Relaxed point defects in ScCu2SiGe (P4/mmm)

Each is one defect in a periodic cell, named by the atoms that it adds and removes. Nearby atoms may have rearranged, and its site needn't be the most stable one. Unless it was free, the lattice is the bulk crystal's, which may come from another functional.

One interstitial H atom (Cu8Ge4HSc4Si4), relaxed in r2SCAN with the lattice free:
21
Lattice="-3.8521 -3.8532 -0.0019 0 7.7064 0.0037 0 19.2611 -10.2246" pbc="T T T"
Sc -0.007 19.255 -10.18
Sc -0.004 23.108 -10.179
Si -1.931 17.335 -9.072
Si -1.931 21.216 -9.047
Cu -1.931 19.271 -7.761
Cu -1.931 15.424 -7.733
Cu -3.851 17.342 -7.748
Cu -0.011 17.342 -7.748
Ge 0 15.415 -6.305
Ge -0.011 19.268 -6.303
Sc -1.931 9.643 -5.115
Sc -1.931 13.496 -5.122
Ge -3.848 3.877 -3.931
Ge -0.015 11.583 -3.927
Cu -1.931 3.843 -2.509
Cu -0.006 5.802 -2.451
Cu -1.931 7.671 -2.538
Cu -0.005 9.655 -2.449
Si -1.931 1.982 -1.129
Si -1.931 5.699 -1.134
H -1.931 0.202 -0.883
